Relaxed structures from a DFT study of the etch step *AlBr2 + HBr(g) → *AlBr2-Br + H (on 1 N) (HBr splitting its H-Br bond; once the site has reacted with 2 HBr) on bare AlN(10-10)

They can include metastable forms, forms that only their symmetry keeps from distorting, and reference structures, such as a clean host or a free molecule. Many lattices were held, and may come from another functional. Learned potentials proposed many of the starting structures, and made any amorphous part.

A slab (48 Al, 2 Br, 2 H and 48 N atoms), relaxed in r2SCAN+rVV10 with the first 48 atoms held:
100
Lattice="10.556 0 0 -4.6852 8.7729 0 0 0 25" pbc="T T F"
N 8.3 0.931 6.001
N 0.482 2.393 6
N 3.22 3.856 6
N 5.958 5.318 6
N -1.861 6.78 6
N 0.877 8.242 6
Al 1.306 0.851 6.201
Al 4.044 2.313 6.201
Al 6.782 3.775 6.202
Al -1.037 5.237 6.201
Al 1.701 6.699 6.201
Al 4.439 8.161 6.201
Al 6.656 0.716 6.763
N 3.024 0.928 6.84
Al -1.162 2.178 6.763
N 5.762 2.39 6.84
Al 1.576 3.64 6.763
N -2.057 3.853 6.84
Al 4.313 5.102 6.763
N 0.681 5.315 6.84
Al -3.505 6.564 6.763
N 3.419 6.777 6.84
Al -0.767 8.026 6.763
N -4.399 8.239 6.84
N 6.92 0.221 8.64
N -0.898 1.683 8.64
N 1.84 3.146 8.64
N 4.577 4.608 8.64
N -3.241 6.07 8.64
N -0.503 7.532 8.64
Al -0.009 0.019 8.68
Al 2.728 1.482 8.68
Al 5.466 2.944 8.681
Al -2.352 4.406 8.681
Al 0.386 5.868 8.68
Al 3.124 7.33 8.68
Al 5.277 0.003 9.512
N 1.644 0.218 9.535
Al 8.015 1.465 9.512
N 4.381 1.68 9.535
Al 0.197 2.927 9.512
N 7.119 3.143 9.536
Al 2.934 4.389 9.512
N -0.699 4.605 9.535
Al 5.673 5.851 9.512
N 2.039 6.067 9.535
Al -2.146 7.314 9.512
N 4.777 7.529 9.535
Al 1.362 0.744 11.33
N 8.285 0.943 11.318
Al 4.101 2.191 11.345
N 0.47 2.413 11.325
Al 6.836 3.656 11.339
N 3.209 3.877 11.34
Al -0.971 5.126 11.335
N 5.94 5.333 11.303
Al 1.768 6.594 11.347
N -1.86 6.805 11.303
Al 4.491 8.051 11.33
N 0.866 8.269 11.346
Al -3.517 6.59 12.139
Al 6.649 0.765 12.221
N 2.992 0.937 12.232
Al 9.357 2.206 12.187
N 5.733 2.416 12.209
Al 1.548 3.682 12.182
N -2.062 3.869 12.169
Al 4.317 5.135 12.209
N 0.672 5.353 12.218
N 3.424 6.806 12.231
Al -0.791 8.041 12.213
N -4.413 8.264 12.211
N -3.222 6.056 13.874
Al 10.538 0.005 13.996
N 6.957 0.221 14.048
N 9.658 1.655 14.009
N 1.838 3.11 14.041
Al 8.208 4.372 14.009
Al 2.783 1.467 14.052
Al 5.488 2.911 14.082
N 4.604 4.605 14.057
Al 0.401 5.852 14.093
Al 3.104 7.298 14.061
N -0.526 7.517 14.078
Al 0.088 3.067 14.641
Al 5.235 0.118 14.683
Al 2.878 4.504 14.663
N 7.112 3.179 14.79
N -0.718 4.617 14.808
Al 5.79 5.822 14.835
Al -2.205 7.226 14.848
N 1.657 0.163 14.869
Al 7.963 1.604 14.928
N 4.387 1.661 14.861
N 2.051 6.05 14.858
N 4.83 7.445 14.85
H 1.481 0.416 15.845
H 4.675 7.779 15.809
Br -3.313 6.307 16.92
Br 8.531 0.982 17.125

A slab (48 Al, 2 Br, 2 H and 48 N atoms), relaxed in r2SCAN+rVV10 with the first 48 atoms held:
100
Lattice="10.556 0 0 -4.6852 8.7729 0 0 0 25" pbc="T T F"
N 8.3 0.931 6.001
N 0.482 2.393 6
N 3.22 3.856 6
N 5.958 5.318 6
N -1.861 6.78 6
N 0.877 8.242 6
Al 1.306 0.851 6.201
Al 4.044 2.313 6.201
Al 6.782 3.775 6.202
Al -1.037 5.237 6.201
Al 1.701 6.699 6.201
Al 4.439 8.161 6.201
Al 6.656 0.716 6.763
N 3.024 0.928 6.84
Al -1.162 2.178 6.763
N 5.762 2.39 6.84
Al 1.576 3.64 6.763
N -2.057 3.853 6.84
Al 4.313 5.102 6.763
N 0.681 5.315 6.84
Al -3.505 6.564 6.763
N 3.419 6.777 6.84
Al -0.767 8.026 6.763
N -4.399 8.239 6.84
N 6.92 0.221 8.64
N -0.898 1.683 8.64
N 1.84 3.146 8.64
N 4.577 4.608 8.64
N -3.241 6.07 8.64
N -0.503 7.532 8.64
Al -0.009 0.019 8.68
Al 2.728 1.482 8.68
Al 5.466 2.944 8.681
Al -2.352 4.406 8.681
Al 0.386 5.868 8.68
Al 3.124 7.33 8.68
Al 5.277 0.003 9.512
N 1.644 0.218 9.535
Al 8.015 1.465 9.512
N 4.381 1.68 9.535
Al 0.197 2.927 9.512
N 7.119 3.143 9.536
Al 2.934 4.389 9.512
N -0.699 4.605 9.535
Al 5.673 5.851 9.512
N 2.039 6.067 9.535
Al -2.146 7.314 9.512
N 4.777 7.529 9.535
Al 1.365 0.739 11.323
N 8.267 0.938 11.336
Al 4.117 2.2 11.347
N 0.471 2.415 11.321
Al 6.838 3.66 11.344
N 3.231 3.887 11.337
Al -0.984 5.138 11.328
N 5.96 5.342 11.32
Al 1.765 6.588 11.343
N -1.871 6.8 11.294
Al 4.492 8.037 11.347
N 0.855 8.254 11.32
Al 6.601 0.728 12.23
N 2.993 0.95 12.203
Al 9.361 2.199 12.151
N 5.752 2.418 12.22
Al 1.576 3.678 12.151
N -2.048 3.877 12.22
Al 4.333 5.155 12.23
N 0.656 5.321 12.221
Al -3.506 6.605 12.188
N 3.4 6.8 12.22
Al -0.801 8.05 12.189
N -4.401 8.277 12.203
Al 2.802 1.459 14.022
N -0.881 1.652 14.001
N 1.856 3.113 14.001
Al 8.128 4.392 14.027
Al 0.439 5.924 14.027
N -3.201 6.091 13.962
N -0.543 7.512 13.962
Al 5.84 8.719 14.022
N 6.866 0.166 14.07
Al 5.491 2.91 14.109
N 4.653 4.622 14.07
Al 3.137 7.29 14.109
Al 0.148 3.019 14.553
Al 7.939 1.525 14.657
Al 2.927 4.485 14.657
N 4.376 1.686 14.834
N 7.165 3.095 14.833
N 2.053 6.002 14.833
N 4.775 7.536 14.833
Al 5.142 0.056 14.887
N 1.656 0.197 14.874
N -0.696 4.599 14.867
Al 5.704 5.993 14.886
Al -2.14 7.303 14.941
H 1.511 0.466 15.85
H -0.823 4.837 15.854
Br 6.998 6.099 16.979
Br -0.348 7.81 16.981

A slab (48 Al, 3 Br, 3 H and 48 N atoms), relaxed in r2SCAN+rVV10 with the first 48 atoms held:
102
Lattice="10.556 0 0 -4.6852 8.7729 0 0 0 25" pbc="T T F"
N 8.3 0.931 6.001
N 0.482 2.393 6
N 3.22 3.856 6
N 5.958 5.318 6
N -1.861 6.78 6
N 0.877 8.242 6
Al 1.306 0.851 6.201
Al 4.044 2.313 6.201
Al 6.782 3.775 6.202
Al -1.037 5.237 6.201
Al 1.701 6.699 6.201
Al 4.439 8.161 6.201
Al 6.656 0.716 6.763
N 3.024 0.928 6.84
Al -1.162 2.178 6.763
N 5.762 2.39 6.84
Al 1.576 3.64 6.763
N -2.057 3.853 6.84
Al 4.313 5.102 6.763
N 0.681 5.315 6.84
Al -3.505 6.564 6.763
N 3.419 6.777 6.84
Al -0.767 8.026 6.763
N -4.399 8.239 6.84
N 6.92 0.221 8.64
N -0.898 1.683 8.64
N 1.84 3.146 8.64
N 4.577 4.608 8.64
N -3.241 6.07 8.64
N -0.503 7.532 8.64
Al -0.009 0.019 8.68
Al 2.728 1.482 8.68
Al 5.466 2.944 8.681
Al -2.352 4.406 8.681
Al 0.386 5.868 8.68
Al 3.124 7.33 8.68
Al 5.277 0.003 9.512
N 1.644 0.218 9.535
Al 8.015 1.465 9.512
N 4.381 1.68 9.535
Al 0.197 2.927 9.512
N 7.119 3.143 9.536
Al 2.934 4.389 9.512
N -0.699 4.605 9.535
Al 5.673 5.851 9.512
N 2.039 6.067 9.535
Al -2.146 7.314 9.512
N 4.777 7.529 9.535
Al 1.367 0.741 11.324
N 8.275 0.951 11.332
Al 4.104 2.197 11.347
N 0.472 2.408 11.314
Al 6.841 3.655 11.334
N 3.207 3.884 11.344
Al -0.974 5.14 11.325
N 5.947 5.333 11.306
Al 1.766 6.584 11.349
N -1.861 6.811 11.303
Al 4.483 8.057 11.33
N 0.864 8.254 11.336
Al -3.514 6.597 12.139
Al 6.614 0.74 12.229
N 2.993 0.936 12.205
Al -1.174 2.208 12.178
N 5.749 2.421 12.206
Al 1.542 3.669 12.2
N -2.047 3.875 12.188
Al 4.319 5.139 12.214
N 0.654 5.34 12.226
N 3.424 6.811 12.236
Al -0.781 8.049 12.234
N 6.137 8.264 12.212
N -3.215 6.066 13.886
Al 10.542 0.012 13.99
Al 2.79 1.479 14.018
N 9.66 1.665 14.009
N 1.813 3.103 14.007
Al 8.182 4.381 13.98
N 6.914 0.194 14.068
Al 5.475 2.909 14.077
N 4.634 4.621 14.058
Al 0.438 5.889 14.06
Al 3.086 7.281 14.072
N -0.522 7.517 14.06
Al 7.927 1.606 14.657
Al 2.902 4.437 14.667
N 1.655 0.18 14.837
N 4.373 1.693 14.806
N 7.13 3.169 14.815
N -0.702 4.596 14.838
Al 5.785 5.854 14.848
N 2.078 5.985 14.822
Al -2.193 7.288 14.828
Al 0.176 2.936 14.897
N 4.814 7.481 14.879
Al 5.198 0.092 14.977
H 1.511 0.49 15.804
H -0.866 4.827 15.824
H 4.687 7.766 15.855
Br -3.319 6.273 16.902
Br 0.334 2.35 17.135
Br 0.627 8.169 17.187

A slab (48 Al, 3 Br, 3 H and 48 N atoms), relaxed in r2SCAN+rVV10 with the first 48 atoms held:
102
Lattice="10.556 0 0 -4.6852 8.7729 0 0 0 25" pbc="T T F"
N 8.3 0.931 6.001
N 0.482 2.393 6
N 3.22 3.856 6
N 5.958 5.318 6
N -1.861 6.78 6
N 0.877 8.242 6
Al 1.306 0.851 6.201
Al 4.044 2.313 6.201
Al 6.782 3.775 6.202
Al -1.037 5.237 6.201
Al 1.701 6.699 6.201
Al 4.439 8.161 6.201
Al 6.656 0.716 6.763
N 3.024 0.928 6.84
Al -1.162 2.178 6.763
N 5.762 2.39 6.84
Al 1.576 3.64 6.763
N -2.057 3.853 6.84
Al 4.313 5.102 6.763
N 0.681 5.315 6.84
Al -3.505 6.564 6.763
N 3.419 6.777 6.84
Al -0.767 8.026 6.763
N -4.399 8.239 6.84
N 6.92 0.221 8.64
N -0.898 1.683 8.64
N 1.84 3.146 8.64
N 4.577 4.608 8.64
N -3.241 6.07 8.64
N -0.503 7.532 8.64
Al -0.009 0.019 8.68
Al 2.728 1.482 8.68
Al 5.466 2.944 8.681
Al -2.352 4.406 8.681
Al 0.386 5.868 8.68
Al 3.124 7.33 8.68
Al 5.277 0.003 9.512
N 1.644 0.218 9.535
Al 8.015 1.465 9.512
N 4.381 1.68 9.535
Al 0.197 2.927 9.512
N 7.119 3.143 9.536
Al 2.934 4.389 9.512
N -0.699 4.605 9.535
Al 5.673 5.851 9.512
N 2.039 6.067 9.535
Al -2.146 7.314 9.512
N 4.777 7.529 9.535
Al 1.365 0.747 11.321
Al 4.104 2.195 11.349
N 0.473 2.417 11.307
Al 6.847 3.654 11.34
N 3.211 3.878 11.336
Al -0.982 5.14 11.327
N 5.951 5.327 11.302
Al 1.757 6.579 11.341
N -1.863 6.811 11.307
Al 4.501 8.052 11.332
N 8.271 0.945 11.355
N 0.861 8.255 11.355
Al -3.523 6.606 12.149
Al 6.612 0.738 12.206
N 2.996 0.94 12.199
Al -1.164 2.216 12.187
N 5.759 2.403 12.229
Al 1.539 3.683 12.191
N -2.05 3.875 12.192
Al 4.323 5.131 12.201
N 0.644 5.351 12.219
N 3.414 6.797 12.182
Al -0.797 8.049 12.244
N -4.407 8.279 12.19
N -3.22 6.057 13.893
Al 2.749 1.5 13.996
N -0.863 1.688 13.998
N 1.809 3.124 13.983
Al 8.176 4.391 13.993
N 4.637 4.627 14.045
Al 3.236 7.163 14.034
Al 5.83 8.756 14.013
Al 5.484 2.932 14.096
Al 0.443 5.9 14.056
N -0.534 7.532 14.086
N 6.948 0.167 14.2
Al 8.023 1.637 14.724
Al 2.911 4.426 14.671
N 1.656 0.197 14.814
N 4.324 1.752 14.806
N 7.145 3.147 14.822
N -0.697 4.608 14.829
N 2.091 5.985 14.788
Al 5.725 5.967 14.805
N 4.818 7.507 14.82
Al 0.194 2.958 14.893
Al -2.227 7.285 14.852
Al 5.037 0.139 15.017
H 2.3 8.522 15.167
H 1.478 0.486 15.783
H -0.873 4.848 15.81
Br -3.018 6.376 16.942
Br 0.411 2.426 17.129
Br 0.966 8.354 17.168

A slab (48 Al, 3 Br, 3 H and 48 N atoms), relaxed in r2SCAN+rVV10 with the first 48 atoms held:
102
Lattice="10.556 0 0 -4.6852 8.7729 0 0 0 25" pbc="T T F"
N 8.3 0.931 6.001
N 0.482 2.393 6
N 3.22 3.856 6
N 5.958 5.318 6
N -1.861 6.78 6
N 0.877 8.242 6
Al 1.306 0.851 6.201
Al 4.044 2.313 6.201
Al 6.782 3.775 6.202
Al -1.037 5.237 6.201
Al 1.701 6.699 6.201
Al 4.439 8.161 6.201
Al 6.656 0.716 6.763
N 3.024 0.928 6.84
Al -1.162 2.178 6.763
N 5.762 2.39 6.84
Al 1.576 3.64 6.763
N -2.057 3.853 6.84
Al 4.313 5.102 6.763
N 0.681 5.315 6.84
Al -3.505 6.564 6.763
N 3.419 6.777 6.84
Al -0.767 8.026 6.763
N -4.399 8.239 6.84
N 6.92 0.221 8.64
N -0.898 1.683 8.64
N 1.84 3.146 8.64
N 4.577 4.608 8.64
N -3.241 6.07 8.64
N -0.503 7.532 8.64
Al -0.009 0.019 8.68
Al 2.728 1.482 8.68
Al 5.466 2.944 8.681
Al -2.352 4.406 8.681
Al 0.386 5.868 8.68
Al 3.124 7.33 8.68
Al 5.277 0.003 9.512
N 1.644 0.218 9.535
Al 8.015 1.465 9.512
N 4.381 1.68 9.535
Al 0.197 2.927 9.512
N 7.119 3.143 9.536
Al 2.934 4.389 9.512
N -0.699 4.605 9.535
Al 5.673 5.851 9.512
N 2.039 6.067 9.535
Al -2.146 7.314 9.512
N 4.777 7.529 9.535
Al 1.359 0.736 11.326
N 8.281 0.953 11.337
Al 4.102 2.207 11.339
N 0.467 2.406 11.315
Al 6.839 3.659 11.344
N 3.208 3.884 11.33
Al -0.978 5.138 11.327
N 5.956 5.342 11.329
Al 1.767 6.581 11.339
N -1.881 6.801 11.308
Al 4.493 8.051 11.335
N 0.873 8.257 11.311
Al 6.615 0.743 12.21
N 2.991 0.952 12.198
Al -1.178 2.223 12.187
N 5.743 2.414 12.21
Al 1.551 3.658 12.195
N -2.058 3.895 12.213
Al 4.315 5.133 12.211
N 0.665 5.323 12.204
Al -3.507 6.584 12.226
N 3.417 6.809 12.227
Al -0.789 8.061 12.161
N 6.144 8.253 12.222
N -0.491 7.508 13.912
Al 10.547 0.005 13.996
Al 2.782 1.49 14.019
N -0.888 1.665 14.002
N 1.822 3.119 14.017
Al 8.17 4.391 14.031
N 4.599 4.605 14.023
Al 0.436 5.875 14.015
N 6.904 0.18 14.077
Al 5.466 2.909 14.09
N -3.216 6.091 14.057
Al 3.091 7.275 14.056
Al 7.941 1.594 14.643
Al 2.889 4.473 14.683
Al 5.158 0.052 14.798
N 1.655 0.189 14.827
N 4.38 1.653 14.829
N 7.129 3.136 14.802
N -0.691 4.595 14.833
N 2.047 6.023 14.844
Al 0.177 2.934 14.9
Al 5.697 5.823 14.947
Al -2.082 7.347 14.863
N 4.79 7.507 14.852
H 1.534 0.501 15.798
H -0.816 4.867 15.814
H 4.663 7.746 15.84
Br -0.923 7.481 16.961
Br 0.309 2.336 17.135
Br 5.892 5.5 17.211

A slab (48 Al, 3 Br, 3 H and 48 N atoms), relaxed in r2SCAN+rVV10 with the first 48 atoms held:
102
Lattice="10.556 0 0 -4.6852 8.7729 0 0 0 25" pbc="T T F"
N 8.3 0.931 6.001
N 0.482 2.393 6
N 3.22 3.856 6
N 5.958 5.318 6
N -1.861 6.78 6
N 0.877 8.242 6
Al 1.306 0.851 6.201
Al 4.044 2.313 6.201
Al 6.782 3.775 6.202
Al -1.037 5.237 6.201
Al 1.701 6.699 6.201
Al 4.439 8.161 6.201
Al 6.656 0.716 6.763
N 3.024 0.928 6.84
Al -1.162 2.178 6.763
N 5.762 2.39 6.84
Al 1.576 3.64 6.763
N -2.057 3.853 6.84
Al 4.313 5.102 6.763
N 0.681 5.315 6.84
Al -3.505 6.564 6.763
N 3.419 6.777 6.84
Al -0.767 8.026 6.763
N -4.399 8.239 6.84
N 6.92 0.221 8.64
N -0.898 1.683 8.64
N 1.84 3.146 8.64
N 4.577 4.608 8.64
N -3.241 6.07 8.64
N -0.503 7.532 8.64
Al -0.009 0.019 8.68
Al 2.728 1.482 8.68
Al 5.466 2.944 8.681
Al -2.352 4.406 8.681
Al 0.386 5.868 8.68
Al 3.124 7.33 8.68
Al 5.277 0.003 9.512
N 1.644 0.218 9.535
Al 8.015 1.465 9.512
N 4.381 1.68 9.535
Al 0.197 2.927 9.512
N 7.119 3.143 9.536
Al 2.934 4.389 9.512
N -0.699 4.605 9.535
Al 5.673 5.851 9.512
N 2.039 6.067 9.535
Al -2.146 7.314 9.512
N 4.777 7.529 9.535
Al 1.362 0.737 11.329
N 8.292 0.956 11.328
Al 4.1 2.204 11.339
N 0.473 2.41 11.318
Al 6.838 3.663 11.341
N 3.202 3.879 11.323
Al -0.978 5.137 11.329
N 5.954 5.341 11.322
Al 1.765 6.581 11.339
N -1.883 6.8 11.32
Al 4.498 8.051 11.332
N 0.865 8.256 11.322
Al 6.629 0.751 12.183
N 2.994 0.95 12.209
Al -1.171 2.227 12.185
N 5.744 2.412 12.204
Al 1.554 3.664 12.205
N -2.06 3.894 12.21
Al 4.309 5.13 12.195
N 0.663 5.331 12.211
Al 7.039 6.58 12.232
N 3.418 6.809 12.217
Al -0.797 8.053 12.185
N 6.145 8.254 12.222
Al -0.004 0.008 13.996
N 6.936 0.189 14.038
Al 2.779 1.493 14.031
N -0.879 1.669 13.998
N 1.833 3.13 14.031
Al 8.167 4.394 14.029
N 4.584 4.599 13.986
Al 0.435 5.871 14.031
Al 3.101 7.272 14.044
N -0.503 7.509 13.976
Al 5.467 2.921 14.082
N -3.246 6.079 14.059
Al 7.954 1.605 14.634
Al 5.199 0.092 14.689
Al 2.9 4.485 14.712
N 1.656 0.197 14.827
N 4.389 1.654 14.832
N 7.127 3.137 14.8
N -0.692 4.588 14.825
N 2.048 6.038 14.845
Al 0.182 2.936 14.905
Al 5.662 5.802 14.944
Al -2.123 7.324 14.907
N 4.795 7.509 14.85
H 1.524 0.497 15.8
H -0.838 4.874 15.8
H 4.647 7.745 15.836
Br 0.31 2.342 17.136
Br -1.52 7.037 17.121
Br 5.415 5.245 17.163

A slab (48 Al, 3 Br, 3 H and 48 N atoms), relaxed in r2SCAN+rVV10 with the first 48 atoms held:
102
Lattice="10.556 0 0 -4.6852 8.7729 0 0 0 25" pbc="T T F"
N 8.3 0.931 6.001
N 0.482 2.393 6
N 3.22 3.856 6
N 5.958 5.318 6
N -1.861 6.78 6
N 0.877 8.242 6
Al 1.306 0.851 6.201
Al 4.044 2.313 6.201
Al 6.782 3.775 6.202
Al -1.037 5.237 6.201
Al 1.701 6.699 6.201
Al 4.439 8.161 6.201
Al 6.656 0.716 6.763
N 3.024 0.928 6.84
Al -1.162 2.178 6.763
N 5.762 2.39 6.84
Al 1.576 3.64 6.763
N -2.057 3.853 6.84
Al 4.313 5.102 6.763
N 0.681 5.315 6.84
Al -3.505 6.564 6.763
N 3.419 6.777 6.84
Al -0.767 8.026 6.763
N -4.399 8.239 6.84
N 6.92 0.221 8.64
N -0.898 1.683 8.64
N 1.84 3.146 8.64
N 4.577 4.608 8.64
N -3.241 6.07 8.64
N -0.503 7.532 8.64
Al -0.009 0.019 8.68
Al 2.728 1.482 8.68
Al 5.466 2.944 8.681
Al -2.352 4.406 8.681
Al 0.386 5.868 8.68
Al 3.124 7.33 8.68
Al 5.277 0.003 9.512
N 1.644 0.218 9.535
Al 8.015 1.465 9.512
N 4.381 1.68 9.535
Al 0.197 2.927 9.512
N 7.119 3.143 9.536
Al 2.934 4.389 9.512
N -0.699 4.605 9.535
Al 5.673 5.851 9.512
N 2.039 6.067 9.535
Al -2.146 7.314 9.512
N 4.777 7.529 9.535
Al 1.361 0.74 11.33
N 8.293 0.954 11.326
Al 4.106 2.203 11.34
N 0.47 2.411 11.313
Al 6.84 3.662 11.341
N 3.206 3.877 11.325
Al -0.982 5.131 11.331
N 5.953 5.341 11.326
Al 1.765 6.585 11.341
N -1.878 6.798 11.316
Al 4.499 8.045 11.342
N 0.863 8.26 11.321
Al 6.638 0.744 12.184
N 3 0.95 12.208
Al -1.169 2.216 12.19
N 5.751 2.413 12.216
Al 1.547 3.665 12.186
N -2.064 3.884 12.22
Al 4.3 5.141 12.19
N 0.658 5.332 12.21
Al -3.516 6.598 12.213
N 3.403 6.806 12.217
Al -0.796 8.054 12.179
N -4.404 8.268 12.215
N 6.929 0.199 14.031
Al 2.774 1.49 14.025
N -0.881 1.679 14.003
N 1.827 3.124 14.005
Al 8.168 4.377 14.037
N 4.59 4.589 14.006
Al 0.436 5.877 14.025
N -3.224 6.069 14.038
N -0.505 7.514 13.98
Al 5.822 8.748 14.032
Al 5.477 2.912 14.085
Al 3.151 7.295 14.101
Al 5.202 0.102 14.67
Al 7.967 1.578 14.666
Al 2.872 4.491 14.652
N 1.651 0.203 14.816
N 4.384 1.66 14.846
N -0.689 4.589 14.826
Al 5.622 5.94 14.771
N 2.045 6.041 14.848
Al 0.188 2.935 14.891
N 7.129 3.127 14.864
Al -2.134 7.337 14.884
N 4.791 7.515 14.859
H 1.511 0.487 15.792
H -0.82 4.876 15.802
Br 0.409 2.415 17.146
Br 5.855 4.902 17.137
Br -1.587 7.033 17.132
H 5.328 6.066 17.799

A slab (48 Al, 3 Br, 3 H and 48 N atoms), relaxed in r2SCAN+rVV10 with the first 48 atoms held:
102
Lattice="10.556 0 0 -4.6852 8.7729 0 0 0 25" pbc="T T F"
N 8.3 0.931 6.001
N 0.482 2.393 6
N 3.22 3.856 6
N 5.958 5.318 6
N -1.861 6.78 6
N 0.877 8.242 6
Al 1.306 0.851 6.201
Al 4.044 2.313 6.201
Al 6.782 3.775 6.202
Al -1.037 5.237 6.201
Al 1.701 6.699 6.201
Al 4.439 8.161 6.201
Al 6.656 0.716 6.763
N 3.024 0.928 6.84
Al -1.162 2.178 6.763
N 5.762 2.39 6.84
Al 1.576 3.64 6.763
N -2.057 3.853 6.84
Al 4.313 5.102 6.763
N 0.681 5.315 6.84
Al -3.505 6.564 6.763
N 3.419 6.777 6.84
Al -0.767 8.026 6.763
N -4.399 8.239 6.84
N 6.92 0.221 8.64
N -0.898 1.683 8.64
N 1.84 3.146 8.64
N 4.577 4.608 8.64
N -3.241 6.07 8.64
N -0.503 7.532 8.64
Al -0.009 0.019 8.68
Al 2.728 1.482 8.68
Al 5.466 2.944 8.681
Al -2.352 4.406 8.681
Al 0.386 5.868 8.68
Al 3.124 7.33 8.68
Al 5.277 0.003 9.512
N 1.644 0.218 9.535
Al 8.015 1.465 9.512
N 4.381 1.68 9.535
Al 0.197 2.927 9.512
N 7.119 3.143 9.536
Al 2.934 4.389 9.512
N -0.699 4.605 9.535
Al 5.673 5.851 9.512
N 2.039 6.067 9.535
Al -2.146 7.314 9.512
N 4.777 7.529 9.535
Al 1.361 0.74 11.33
N 8.293 0.954 11.327
Al 4.106 2.203 11.34
N 0.47 2.411 11.313
Al 6.84 3.662 11.341
N 3.207 3.877 11.324
Al -0.982 5.131 11.332
N 5.953 5.341 11.326
Al 1.765 6.585 11.341
N -1.879 6.797 11.316
Al 4.499 8.045 11.343
N 0.863 8.259 11.321
Al 6.638 0.743 12.184
N 3 0.95 12.207
Al -1.168 2.215 12.191
N 5.751 2.412 12.215
Al 1.548 3.665 12.185
N -2.064 3.883 12.22
Al 4.3 5.141 12.19
N 0.658 5.332 12.209
Al -3.517 6.598 12.214
N 3.403 6.806 12.218
Al -0.797 8.053 12.18
N -4.404 8.268 12.216
N 6.928 0.197 14.032
Al 2.774 1.49 14.024
N -0.88 1.679 14.007
N 1.828 3.124 14.001
Al 8.167 4.378 14.035
N 4.59 4.588 14.006
Al 0.435 5.877 14.026
N -3.226 6.069 14.039
N -0.506 7.513 13.981
Al 5.822 8.746 14.035
Al 5.476 2.911 14.082
Al 3.15 7.293 14.102
Al 5.201 0.101 14.67
Al 7.966 1.576 14.665
Al 2.872 4.49 14.653
N 1.652 0.203 14.818
N 4.384 1.659 14.844
N -0.69 4.589 14.824
Al 5.622 5.937 14.775
N 2.044 6.04 14.848
Al 0.191 2.938 14.89
N 7.128 3.126 14.862
Al -2.134 7.336 14.886
N 4.791 7.513 14.863
H 1.514 0.489 15.793
H -0.821 4.876 15.8
Br 0.452 2.451 17.146
Br 5.896 4.835 17.116
Br -1.602 7.023 17.135
H 5.349 5.951 17.841

A slab (48 Al, 3 Br, 3 H and 48 N atoms), relaxed in r2SCAN+rVV10 with the first 48 atoms held:
102
Lattice="10.556 0 0 -4.6852 8.7729 0 0 0 25" pbc="T T F"
N 8.3 0.931 6.001
N 0.482 2.393 6
N 3.22 3.856 6
N 5.958 5.318 6
N -1.861 6.78 6
N 0.877 8.242 6
Al 1.306 0.851 6.201
Al 4.044 2.313 6.201
Al 6.782 3.775 6.202
Al -1.037 5.237 6.201
Al 1.701 6.699 6.201
Al 4.439 8.161 6.201
Al 6.656 0.716 6.763
N 3.024 0.928 6.84
Al -1.162 2.178 6.763
N 5.762 2.39 6.84
Al 1.576 3.64 6.763
N -2.057 3.853 6.84
Al 4.313 5.102 6.763
N 0.681 5.315 6.84
Al -3.505 6.564 6.763
N 3.419 6.777 6.84
Al -0.767 8.026 6.763
N -4.399 8.239 6.84
N 6.92 0.221 8.64
N -0.898 1.683 8.64
N 1.84 3.146 8.64
N 4.577 4.608 8.64
N -3.241 6.07 8.64
N -0.503 7.532 8.64
Al -0.009 0.019 8.68
Al 2.728 1.482 8.68
Al 5.466 2.944 8.681
Al -2.352 4.406 8.681
Al 0.386 5.868 8.68
Al 3.124 7.33 8.68
Al 5.277 0.003 9.512
N 1.644 0.218 9.535
Al 8.015 1.465 9.512
N 4.381 1.68 9.535
Al 0.197 2.927 9.512
N 7.119 3.143 9.536
Al 2.934 4.389 9.512
N -0.699 4.605 9.535
Al 5.673 5.851 9.512
N 2.039 6.067 9.535
Al -2.146 7.314 9.512
N 4.777 7.529 9.535
Al 1.363 0.741 11.334
N 8.299 0.958 11.324
Al 4.098 2.202 11.338
N 0.481 2.418 11.329
Al 6.837 3.663 11.337
N 3.197 3.873 11.312
Al -0.975 5.134 11.332
N 5.953 5.341 11.31
Al 1.761 6.579 11.341
N -1.885 6.799 11.326
Al 4.5 8.054 11.329
N 0.86 8.254 11.328
Al 6.637 0.749 12.174
N 2.993 0.952 12.22
Al -1.166 2.228 12.186
N 5.75 2.404 12.194
Al 1.571 3.67 12.238
N -2.062 3.892 12.211
Al 4.297 5.129 12.168
N 0.662 5.33 12.216
Al 7.029 6.576 12.225
N 3.418 6.814 12.208
Al -0.802 8.051 12.199
N 6.143 8.255 12.226
N 4.577 4.585 13.914
Al 10.55 0.007 14.002
N 6.953 0.196 14.028
Al 2.782 1.505 14.046
N -0.879 1.672 14.003
Al 8.167 4.394 14.026
Al 0.446 5.863 14.037
Al 3.101 7.268 14.035
N -0.514 7.5 14.007
Al 5.46 2.919 14.057
N 1.859 3.154 14.079
N 7.287 6.067 14.057
Al 7.95 1.622 14.635
Al 5.216 0.089 14.668
N 1.655 0.201 14.831
N 4.404 1.643 14.829
N 7.113 3.153 14.809
Al 2.962 4.505 14.845
N -0.694 4.586 14.826
N 2.049 6.052 14.843
Al 0.193 2.94 14.912
Al 5.622 5.763 14.89
Al -2.152 7.314 14.908
N 4.806 7.489 14.865
H 1.514 0.493 15.805
H -0.851 4.871 15.801
H 4.63 7.733 15.844
Br 4.641 4.902 16.949
Br 0.255 2.328 17.149
Br -1.872 6.853 17.154
